Relaxed structures: amorphous Sb20In5Te75

A learned potential made each cell by melting and quenching, and DFT then relaxed it at 0 K.

A cell of the glass, with its volume free (In5Sb19Te73), relaxed in r2SCAN+rVV10:
97
Lattice="15.1467 0 0 0 15.1467 0 0 0 15.1467" pbc="T T T"
Te 5.604 6.836 0.015
Te 3.988 9.636 0.022
Te 11.503 4.792 0.152
Te 2.917 12.359 0.221
Te 4.082 4.463 0.277
Sb 12.484 0.815 0.413
Te 6.733 14.174 0.478
In 15.108 11.113 0.609
Te 2.99 1.397 1.094
Sb 12.125 7.611 1.241
Te 12.307 10.748 1.286
Te 1.009 6.018 1.462
Te 14.52 14.447 1.685
Te 8.447 9.432 1.992
Te 10.46 13.918 2.202
Te 11.696 2.626 2.519
Te 8.553 5.16 2.538
In 3.45 9.646 2.809
Sb 5.024 13.525 2.901
Te 5.876 6.114 2.959
Te 14.391 7.465 3.059
Te 1.302 11.457 3.083
Te 9.194 1.015 3.181
Sb 1.034 1.065 3.199
Te 0.151 3.783 3.161
Te 5.105 1.905 3.29
Te 5.872 10.876 3.612
Te 9.955 7.975 3.823
Te 2.959 7.134 3.961
Sb 12.405 13.781 4.379
Te 13.211 1.325 4.694
Te 7.124 14.399 4.667
Te 11.855 9.807 4.973
Sb 8.92 12.156 5.054
Te 2.759 13.578 5.261
Te 8.397 3.516 5.439
Te 12.329 5.61 5.588
Te 1.686 3.904 5.69
Sb 4.501 2.829 5.868
Te 6.306 5.481 5.868
Te 4.393 7.891 6.274
Te 3.387 10.996 6.252
Te 14.327 11.932 6.344
Te 10.454 14.075 6.44
Te 0.478 8.007 6.795
Te 3.883 0.097 7.249
Sb 12.435 7.984 7.16
Te 7.312 1.699 7.299
Te 7.694 10.854 7.323
Te 0.89 0.894 7.478
Sb 10.687 4.652 7.701
Te 9.388 7.489 7.836
Te 11.945 1.921 7.87
Sb 1.032 10.574 7.933
Te 5.921 12.731 8.318
Sb 14.569 3.343 8.409
Te 2.472 4.172 8.617
Sb 13.377 13.419 8.719
Sb 2.438 7.014 8.754
Te 10.545 10.911 9.12
Te 7.705 3.751 9.259
Te 6.168 8.217 9.511
Te 0.843 14.16 9.562
Te 12.576 5.724 9.711
Te 3.933 9.905 9.804
Te 7.559 14.511 9.771
Sb 10.216 1.606 10.152
Te 13.159 10.98 10.212
Sb 10.325 7.813 10.495
Te 4.159 1.356 10.718
In 9.719 13.009 10.824
Te 0.45 7.285 10.897
Te 14.401 2.498 11.02
Te 11.937 14.769 11.333
In 5.815 3.595 11.352
Te 4.492 6.135 11.442
Te 9.025 5.475 11.649
In 1.912 2.603 11.807
Te 7.708 8.806 11.832
Sb 11.211 3.686 11.94
Te 2.302 9.091 11.997
Te 5.934 11.288 12.203
Te 3.683 13.063 12.692
Te 2.422 5.135 13.092
Te 5.295 0.261 13.337
Te 9.387 1.715 13.345
Te 14.414 12.306 13.298
Sb 12.139 10.662 13.568
Te 9.763 12.741 13.66
Te 13.527 7.749 13.854
Te 1.143 0.869 14.005
Te 6.916 2.914 13.966
Te 14.346 2.807 14.614
Te 9.566 8.476 14.595
Sb 7.367 11.586 14.682
Te 0.952 8.544 14.75
Sb 8.698 5.685 14.924

A cell of the glass, with its volume free (In5Sb21Te77), relaxed in r2SCAN+rVV10:
103
Lattice="15.4071 0 0 0 15.4071 0 0 0 15.4071" pbc="T T T"
Te 5.059 3.313 0.078
Sb 2.239 3.909 0.457
Te 2.418 6.71 0.602
Sb 5.541 7.839 0.553
Te 7.874 9.54 0.735
Sb 5.873 11.507 0.836
Sb 14.182 13.684 1.114
Te 10.542 4.236 1.548
Sb 2.226 10.085 1.535
In 7.275 15.213 1.642
Te 11.644 0.014 1.75
Te 4.529 0.794 1.734
Te 13.922 6.375 1.934
Te 2.544 12.88 2.044
Te 10.375 11.982 2.208
Sb 13.162 2.342 2.263
Te 6.755 5.754 2.357
Te 13.07 11.302 2.573
Te 4.625 9.398 2.966
Te 0.073 0.774 3.253
Te 10.584 8.146 3.33
Te 3.12 3.559 3.536
Sb 3.685 6.368 3.518
Sb 11.81 5.648 3.709
Te 6.822 13.046 3.671
Te 8.416 1.52 3.858
Te 0.534 9.925 3.982
Sb 8.014 7.532 4.248
Te 0.889 7.084 4.518
Sb 3.938 12.651 4.536
Sb 10.891 15.343 4.678
Te 3.748 0.005 5.068
Te 9.824 11.963 5.09
Sb 6.592 3.891 5.229
Te 13.655 13.768 5.185
Te 0.823 4.101 5.501
Te 12.118 2.284 5.687
Te 8.94 5.346 5.829
Sb 14.702 1.085 5.919
Sb 6.847 15.13 5.888
Te 4.917 6.345 6.183
Te 1.243 12.348 6.246
Te 12.233 11.518 6.393
Te 13.159 7.014 6.629
Te 2.915 9.677 6.678
In 0.423 8.243 7.228
Te 9.481 14.578 7.247
Te 2.052 14.799 7.32
In 2.89 4.797 7.365
Te 7.873 9.282 7.499
Te 6.656 2.324 7.671
Te 14.246 4.626 7.665
Te 5.785 12.925 7.771
Te 3.378 2.288 8.555
Te 9.365 1.587 8.702
Te 14.446 10.393 8.69
Te 11.955 8.534 8.87
Te 4.22 9.874 9.117
Te 14.883 0.065 9.226
Te 1.387 6.351 9.243
Sb 8.507 11.446 9.152
In 7.573 7.316 9.436
Te 12.937 13.115 9.492
Te 0.748 2.584 9.584
Te 5.561 5.391 9.657
Te 10.203 6.278 9.89
Te 6.076 14.548 9.998
Te 11.574 0.108 10.424
Sb 3.705 7.429 10.531
Te 1.364 11.549 10.596
Te 10.758 10.452 10.822
Te 3.422 15.052 10.892
Te 13.075 3.306 11.238
Te 6.742 11.207 11.37
Te 8.627 3.155 11.51
Te 13.52 5.995 11.533
Te 9.655 14.121 11.863
Te 7.068 8.542 12.046
In 9.932 8.044 12.141
Sb 14.531 12.728 12.14
Te 0.333 0.028 12.244
Te 1.08 8.949 12.215
Te 13.717 9.523 12.163
Te 3.34 12.64 12.385
Sb 7.658 0.683 12.85
Te 1.979 4.225 12.892
Te 4.393 1.653 13.105
Te 11.436 2.641 13.377
Te 8.217 5.152 13.489
Te 5.474 5.493 13.531
Te 0.228 6.332 13.539
Te 12.373 13.834 14.188
Te 4.117 10.161 14.373
Te 11.102 11.394 14.567
Te 10.681 7.901 14.843
Te 0.217 11.689 14.811
Te 7.47 13.398 14.807
Sb 3.856 14.718 14.812
Te 13.938 2.586 14.912
Te 1.144 0.202 14.958
Sb 12.381 5.459 15.116
Sb 13.431 9.779 15.118
Te 8.493 1.75 15.268

A cell of the glass, with its volume free (In5Sb19Te73), relaxed in r2SCAN+rVV10:
97
Lattice="15.1143 0 0 0 15.1143 0 0 0 15.1143" pbc="T T T"
Te 1.404 8.056 0.069
Te 4.258 11.534 0.278
Te 14.61 10.211 0.545
Sb 7.059 10.773 0.492
Te 10.386 8.075 0.637
Te 6.072 5.109 0.761
Te 4.223 7.221 0.918
Te 0.147 2.093 1.072
Te 8.204 1.682 1.186
Te 11.981 3.337 1.455
Sb 1.095 13.155 1.687
In 4.406 3.105 1.938
Te 9.43 4.081 2.304
Te 13.518 5.794 2.323
Te 11.192 10.129 2.439
Te 3.351 14.646 2.483
Te 1.73 3.761 2.717
Te 14.311 15.073 2.691
Te 7.327 7.987 3.003
Sb 9.981 14.154 3.096
Te 7.537 12.721 3.419
Te 14.727 8.181 3.558
Te 4.06 10.558 3.558
Te 5.891 1.611 3.811
In 8.725 10.187 3.953
Te 11.2 6.08 4.27
Sb 1.407 10.948 4.377
Te 3.255 6.03 4.455
Te 12.028 12.599 4.491
Sb 1.718 0.697 4.567
In 5.095 8.206 4.699
Te 6.977 4.138 4.877
Sb 12.215 8.709 4.977
Te 11.912 1.83 5.233
Te 9.367 0.68 5.278
Te 14.78 4.028 5.415
Te 8.832 6.298 6.119
Sb 0.722 6.91 6.144
Te 1.335 13.353 6.053
Te 3.78 1.746 6.334
Te 4.521 13.207 6.336
Te 9.524 9.832 6.608
Sb 4.687 4.798 6.702
Te 7.307 13.257 6.814
Te 1.534 9.686 6.928
Sb 10.834 12.328 7.054
Te 12.793 4.698 7.242
Sb 8.919 3.695 7.335
Te 5.88 7.422 7.378
Te 12.709 0.331 7.488
Te 1.3 1.74 7.809
Te 13.366 7.45 7.762
Te 13.04 11.01 8.236
Te 2.026 5.683 8.612
Te 6.583 3.291 8.885
Sb 3.676 12.346 8.88
Sb 3.518 8.161 9.032
Te 10.608 1.068 9.153
Te 5.777 10.496 9.251
Te 7.474 14.278 9.426
Te 14.072 3.521 9.636
Te 9.537 7.493 9.602
Te 10.26 4.789 9.829
Te 1.438 15.038 9.922
Te 4.7 14.757 10.005
Te 13.363 13.14 10.053
Te 0.848 9.115 10.432
Te 9.724 10.968 10.427
Te 3.405 3.012 10.868
Te 13.476 5.944 10.969
Sb 7.873 4.51 11.358
Sb 10.911 13.626 11.4
In 1.35 6.352 11.465
Sb 7.176 11.761 11.488
Te 4.216 6.937 11.648
Te 12.768 0.848 11.864
Te 8.256 1.761 11.861
Te 0.935 2.229 11.961
Te 2.244 10.899 12.031
Te 12.795 8.831 12.117
Sb 9.943 8.401 12.284
Te 6.751 9.339 13.128
Sb 14.403 11.402 13.063
Te 4.525 13.204 13.067
Te 4.653 3.985 13.184
Te 9.811 5.571 13.535
Te 12.631 4.79 13.609
Te 0.791 4.609 13.738
In 3.785 8.992 13.685
Te 9.94 1.605 14.049
Te 11.832 12.448 14.024
Te 0.633 13.988 14
Te 8.299 12.962 14.353
Te 6.145 14.996 14.539
Sb 13.112 14.963 14.491
Te 3.818 1.687 14.638
Sb 13.104 7.562 14.94

A cell of the glass, with its volume free (In5Sb21Te77), relaxed in r2SCAN+rVV10:
103
Lattice="15.4039 0 0 0 15.4039 0 0 0 15.4039" pbc="T T T"
Te 0.685 0.472 0.417
Sb 6.331 5.811 0.385
Sb 13.53 5.114 0.453
In 2.474 9.81 0.79
Te 0.811 12.17 0.812
Te 8.096 8.348 0.985
Sb 1.622 3.018 1.145
Sb 9.911 3.454 1.107
Te 14.053 8.762 1.298
Te 5.005 10.481 1.848
Sb 9.802 11.115 1.775
Te 13.02 14.188 1.805
Te 11.138 6.014 1.868
Sb 2.384 14.366 2.045
Te 3.992 6.176 2.059
Te 7.286 15.175 2.127
In 5.81 2.162 2.204
Te 14.813 3.521 2.882
Te 7.606 4.272 2.866
Te 11.29 1.831 3.054
Sb 14.466 11.884 3.064
Te 10.635 13.569 3.098
Te 1.645 8.363 3.352
Te 11.501 9.6 3.549
Te 3.366 1.803 3.57
Sb 4.642 8.368 3.824
Te 7.815 11.395 3.835
Te 15.223 14.391 4.162
Te 14.017 6.156 4.328
Sb 3.442 12.268 4.519
Te 7.693 8.028 4.62
Te 5.835 14.122 4.817
Te 0.969 10.421 5.076
Te 9.759 2.083 5.301
Te 4.134 5.536 5.459
Sb 10.087 11.314 5.569
Sb 7.036 5.384 5.692
Te 0.706 2.803 5.851
Te 10.333 4.715 5.909
Te 12.223 7.683 5.995
Sb 4.168 0.65 6.19
Te 1.779 13.885 6.252
Te 4.777 10.623 6.375
Te 13.611 1.847 6.53
Te 0.355 5.804 6.613
Te 6.374 2.473 6.876
Te 8.923 9.087 7.059
Te 8.911 13.73 7.228
Te 12.935 14.108 7.254
Te 12.834 11.294 7.523
In 6.24 12.782 7.546
Te 14.392 8.278 7.683
Te 3.021 8.15 7.899
Te 12.28 4.237 8.046
Te 2.228 2.098 8.168
Sb 4.517 4.375 8.155
Te 6.661 6.384 8.501
Te 4.514 14.555 8.992
Te 2.07 5.989 9.335
Te 10.899 10.228 9.254
Te 11.505 0.431 9.386
Sb 14.314 0.926 9.502
Te 8.581 4.23 9.666
Te 11.051 6.141 9.772
Te 2.009 12.837 9.767
Te 7.187 11.202 9.906
Sb 9.533 12.846 9.893
Te 4.283 9.303 10.089
Te 14.345 3.667 10.347
Te 13.574 7.553 10.284
Te 0.173 10.638 10.32
Te 5.252 3.259 10.93
Te 7.754 15.087 11.183
Te 10.145 2.268 11.307
Te 2.543 3.204 11.307
Sb 5.687 13.218 11.447
Sb 12.903 13.126 11.523
Sb 7.204 5.995 11.641
Sb 2.1 9.029 11.829
Te 8.98 8.391 11.971
In 12.087 4.157 12.104
Te 14.556 15.282 12.342
Sb 1.533 13.155 12.547
Te 13.948 10.758 12.828
Te 3.471 15.188 12.988
Te 2.024 5.399 13.098
Te 9.787 11.627 13.111
Te 12.998 6.561 13.287
Te 6.743 1.468 13.408
Te 3.436 10.947 13.399
Te 11.172 14.036 13.518
Te 4.984 7.337 13.59
Te 8.787 4.817 13.847
In 7.02 9.25 13.931
Te 0.219 3.591 14.076
Te 7.19 12.129 14.064
Sb 10.251 7.282 14.626
Te 0.673 8.033 14.818
Te 12.381 2.69 14.865
Te 4.978 3.186 15.056
Te 12.113 10.114 15.127
Te 8.717 0.697 15.309
Te 4.499 14.216 15.375

A cell of the glass, with its volume free (In5Sb19Te73), relaxed in r2SCAN+rVV10:
97
Lattice="14.998 0 0 0 14.998 0 0 0 14.998" pbc="T T T"
Te 9.261 8.772 0.303
In 6.918 10.35 0.314
In 3.607 3.21 0.416
Te 1.431 1.4 0.478
Te 2.615 9.122 0.466
Sb 7.891 2.278 0.604
Te 11.632 1.257 0.732
Te 7.475 6.707 1.054
Te 3.741 12.95 1.311
Te 5.936 4.022 1.839
Te 14.157 8.373 1.757
Te 1.171 12.099 2.069
Te 9.091 12.17 2.168
In 13.157 3 2.431
Te 2.153 5.247 2.399
Sb 11.798 13.387 2.419
Te 11.783 7.128 2.461
Sb 3.983 7.435 2.61
Te 9.825 3.314 2.716
Te 7.288 14.503 2.831
Te 5.604 10.433 2.865
Te 0.83 2.076 3.122
Te 14.601 14.394 3.697
Te 5.074 1.328 3.963
Te 13.287 11.649 4.064
Te 7.447 8.775 4.184
Te 2.295 9.14 4.211
Te 12.727 5.129 4.313
Sb 0.209 6.993 4.373
Te 8.311 4.448 4.761
Te 9.114 11.3 4.837
In 6.227 12.664 4.88
Te 5.166 6.286 5.243
Te 12.759 1.12 5.265
Te 3.695 14.193 5.256
Sb 7.408 1.904 5.617
Te 10.364 13.895 5.567
Te 3.521 4.085 5.918
Te 13.492 8.869 5.881
Te 14.574 3.129 6.147
Te 10.163 7.385 6.546
Te 1.187 11.988 6.511
Sb 3.45 8.077 6.786
Te 5.463 10.329 6.81
Te 1.323 5.803 6.973
Te 7.22 14.01 7.31
Sb 11.925 12.22 7.509
Te 10.532 3.197 7.661
Te 14.443 13.8 7.689
Te 1.56 1.635 7.789
Te 6.039 3.056 7.859
Te 8.031 6.287 7.942
Te 9.215 10.273 8.203
Te 11.842 5.888 8.274
Te 14.22 7.732 8.327
Sb 4.739 14.861 8.277
Sb 3.818 11.874 8.601
Te 1.621 9.833 8.878
Te 8.35 2.165 9.318
Te 10.673 14.071 9.345
Sb 6.808 8.424 9.419
Te 12.417 2.009 9.465
Te 4.548 6.548 9.456
Te 2.243 3.53 9.635
In 8.13 12.399 9.761
Te 13.042 10.844 10.348
Te 10.744 9.193 10.379
Te 0.544 12.822 10.398
Te 13.509 4.452 10.558
Te 6.463 14.985 10.7
Te 5.595 11.236 10.756
Te 2.529 7.88 10.851
Te 14.121 14.991 11.681
Te 10.895 4.526 11.876
Sb 11.573 13.083 11.925
Te 7.949 7.805 12.036
Te 2.751 0.374 12.102
Sb 5.023 2.08 12.059
Sb 1.009 2.643 12.099
Te 14.575 7.377 12.206
Te 9.186 11.291 12.352
Te 9.709 0.382 12.629
Sb 11.971 1.97 12.963
Te 1.317 11.425 12.954
Te 8.031 3.694 13.062
Te 2.906 4.729 13.082
Te 12.139 8.203 13.302
Sb 4.145 12.432 13.42
Sb 6.388 6.004 13.494
Te 4.698 9.464 13.626
Te 7.379 12.856 14.051
Te 5.403 0.906 14.552
Sb 11.278 5.77 14.564
Sb 14.991 13.304 14.725
Te 13.772 4.433 14.845
Sb 0.854 6.568 14.865
Te 12.556 11.905 14.99

A cell of the glass, with its volume free (In5Sb21Te77), relaxed in r2SCAN+rVV10:
103
Lattice="15.5426 0 0 0 15.5426 0 0 0 15.5426" pbc="T T T"
Te 10.109 9.264 0.287
Te 1.048 9.361 0.435
Te 5.522 9.141 0.453
Te 5.74 4.497 0.617
Te 1.264 5.032 0.577
Te 10.317 15.215 0.616
In 3.838 6.828 0.73
Te 2.375 12.548 0.884
Te 7.097 12.745 0.892
Sb 11.355 12.54 1.001
Sb 5.106 0.194 1.159
Te 13.871 2.15 1.254
Sb 3.643 2.707 1.33
Te 13.904 13.533 1.872
Te 1.65 14.968 2.083
Te 7.39 1.504 2.197
Sb 11.148 2.298 2.194
Sb 8.31 10.196 2.305
Te 15.106 5.903 2.553
Sb 5.016 12.954 2.827
Te 13.372 9.592 2.9
Sb 8.538 14.455 3.137
Sb 0.475 8.558 3.19
Te 11.781 4.97 3.453
Te 3.508 7.141 3.596
Te 10.329 11.92 3.564
Sb 7.729 6.21 3.699
Te 9.847 8.064 3.652
Te 4.219 10.291 3.697
Te 5.061 3.148 3.872
Te 12.409 15.036 4.171
Te 2.754 4.645 4.503
Te 1.643 11.451 4.745
Te 2.42 14.121 4.707
Te 15.463 2.624 5.044
Te 6.623 13.443 5.135
Te 9.404 4.397 5.169
Te 9.812 0.364 5.476
Sb 12.894 9.131 5.638
Te 6.74 9.868 5.552
In 13.566 4.657 5.671
Te 14.279 0.334 6.02
Te 6.45 7.177 6.035
Te 14.965 7.215 6.063
Sb 6.398 1.165 6.236
Te 14.354 11.539 6.328
Te 9.51 9.784 6.535
Te 3.685 1.547 7.097
Te 9.334 13.538 7.11
Te 7.29 3.73 7.303
Te 10.455 6.915 7.41
Sb 2.167 9.498 7.446
Te 11.855 4.406 7.937
Te 2.809 5.415 7.918
Te 4.069 11.416 8.235
Te 11.504 1.239 8.451
Te 1.43 15.062 8.497
Te 15.472 10.726 8.727
Te 6.913 0.023 8.918
In 8.91 2.112 9.033
Te 9.112 11.033 9.049
Te 14.982 3.158 9.144
Te 11.209 14.108 9.131
Te 11.815 8.483 9.374
Te 7.314 8.581 9.525
Te 14.333 7.236 9.649
Te 2.479 7.693 9.642
Sb 4.827 1.928 9.684
Te 2.01 3.862 10.03
Te 6.064 5.964 10.163
Te 14.91 14.319 10.272
Sb 5.006 9.975 10.454
Te 3.037 0.015 10.794
Sb 13.243 4.821 10.824
Sb 8.645 5.98 11.168
Te 6.464 12.269 11.247
Sb 15.202 1.257 11.717
Te 9.093 3.164 11.697
Sb 2.251 12.499 11.684
Te 1.587 9.747 11.953
Te 14.21 9.005 12.202
Te 12.49 1.499 12.457
Te 6.807 1.643 12.744
Te 12.529 12.771 12.742
Te 15.199 4.409 12.905
Te 11.935 7.206 12.979
Sb 5.465 4.281 13.268
Te 3.517 6.709 13.315
Sb 5.917 8.361 13.342
Te 9.053 10.077 13.401
Te 4.61 12.47 13.363
Te 9.824 12.73 13.403
Te 3.049 2.788 13.738
Te 4.298 0.176 13.807
Te 7.941 6.446 13.91
In 0.764 12.904 14.071
Te 0.231 7.083 14.308
Te 0.548 0.177 14.444
In 12.911 3.652 14.504
Te 14.085 11.03 14.524
Sb 13.23 15.384 15.152
Te 10.225 3.7 15.45
Te 13.107 6.661 15.489
